Relaxed crystal structures

Na4InBr5 (I4/m), relaxed in HSEsol:
{"group": "I4/m", "cell": {"a": 9.583, "c": 6.1}, "sites": [["Na", "8h", 0.1974, 0.3928, 0], ["In", "2a", 0, 0, 0], ["Br", "2b", 0, 0, 0.5], ["Br", "8h", 0.1104, 0.6828, 0]]}

InBr (Cmcm), relaxed in HSEsol:
{"group": "Cmcm", "cell": {"a": 4.476, "b": 12.175, "c": 4.548}, "sites": [["In", "4c", 0, 0.3934, 0.25], ["Br", "4c", 0, 0.1493, 0.25]]}

CsInBr3 (Fm-3m), relaxed in HSEsol:
{"group": "Fm-3m", "cell": {"a": 11.378}, "sites": [["Cs", "8c", 0.25, 0.25, 0.25], ["In", "4a", 0, 0, 0], ["In", "4b", 0.5, 0.5, 0.5], ["Br", "24e", 0.2353, 0, 0]]}

InBr (Pm-3m), relaxed in HSEsol:
{"group": "Pm-3m", "cell": {"a": 3.899}, "sites": [["In", "1a", 0, 0, 0], ["Br", "1b", 0.5, 0.5, 0.5]]}

Cs2CuInBr6 (Fm-3m), relaxed in HSEsol:
{"group": "Fm-3m", "cell": {"a": 10.673}, "sites": [["Cs", "8c", 0.25, 0.25, 0.25], ["In", "4a", 0, 0, 0], ["Cu", "4b", 0.5, 0.5, 0.5], ["Br", "24e", 0.251, 0, 0]]}

Cs2CuInBr6 (I4/mmm), relaxed in HSEsol:
{"group": "I4/mmm", "cell": {"a": 7.796, "c": 10.348}, "sites": [["Cs", "4d", 0, 0.5, 0.25], ["Cu", "2a", 0, 0, 0], ["In", "2b", 0, 0, 0.5], ["Br", "4e", 0, 0, 0.229], ["Br", "8h", 0.2619, 0.2619, 0]]}

In4IBr3 (Pmm2), relaxed in HSEsol:
{"group": "Pmm2", "cell": {"a": 4.566, "b": 4.611, "c": 12.237}, "sites": [["In", "1a", 0, 0, 0.399], ["I", "1a", 0, 0, 0.1412], ["In", "1b", 0, 0.5, 0.6055], ["Br", "1b", 0, 0.5, 0.8448], ["In", "1c", 0.5, 0, 0.886], ["Br", "1c", 0.5, 0, 0.6434], ["In", "1d", 0.5, 0.5, 0.1001], ["Br", "1d", 0.5, 0.5, 0.3484]]}

In3SnTeBr3 (Pmm2), relaxed in HSEsol:
{"group": "Pmm2", "cell": {"a": 4.484, "b": 4.444, "c": 12.247}, "sites": [["In", "1a", 0, 0, 0.393], ["Te", "1a", 0, 0, 0.1428], ["In", "1b", 0, 0.5, 0.6031], ["Br", "1b", 0, 0.5, 0.8465], ["In", "1c", 0.5, 0, 0.8957], ["Br", "1c", 0.5, 0, 0.6524], ["Sn", "1d", 0.5, 0.5, 0.1191], ["Br", "1d", 0.5, 0.5, 0.3475]]}

In4SnTeBr4 (Immm), relaxed in HSEsol:
{"group": "Immm", "cell": {"a": 4.543, "b": 4.474, "c": 30.502}, "sites": [["Sn", "2a", 0, 0, 0], ["Te", "2c", 0.5, 0.5, 0], ["Br", "4i", 0, 0, 0.0959], ["In", "4i", 0, 0, 0.3941], ["In", "4j", 0.5, 0, 0.1925], ["Br", "4j", 0.5, 0, 0.2896]]}

In4SnTeBr4 (Imm2), relaxed in HSEsol:
{"group": "Imm2", "cell": {"a": 4.456, "b": 30.475, "c": 4.583}, "sites": [["Sn", "2a", 0, 0, 0.026], ["Te", "2b", 0, 0.5, 0.9761], ["Br", "4d", 0, 0.0963, -0.005], ["In", "4d", 0, 0.3939, 1.0001], ["In", "4d", 0, 0.1927, 0.4849], ["Br", "4d", 0, 0.2897, 0.4921]]}

In4SnTeBr4 (I4/m), relaxed in HSEsol:
{"group": "I4/m", "cell": {"a": 10.308, "c": 6.248}, "sites": [["In", "8h", 0.1938, 0.4285, 0], ["Sn", "2a", 0, 0, 0], ["Te", "2b", 0, 0, 0.5], ["Br", "8h", 0.131, 0.7463, 0]]}

In4SnTeBr4 (P-4m2), relaxed in HSEsol:
{"group": "P-4m2", "cell": {"a": 4.509, "c": 15.262}, "sites": [["Sn", "1a", 0, 0, 0], ["Te", "1b", 0.5, 0.5, 0], ["Br", "2e", 0, 0, 0.1918], ["In", "2f", 0.5, 0.5, 0.2114], ["In", "2g", 0, 0.5, 0.3849], ["Br", "2g", 0, 0.5, 0.5792]]}
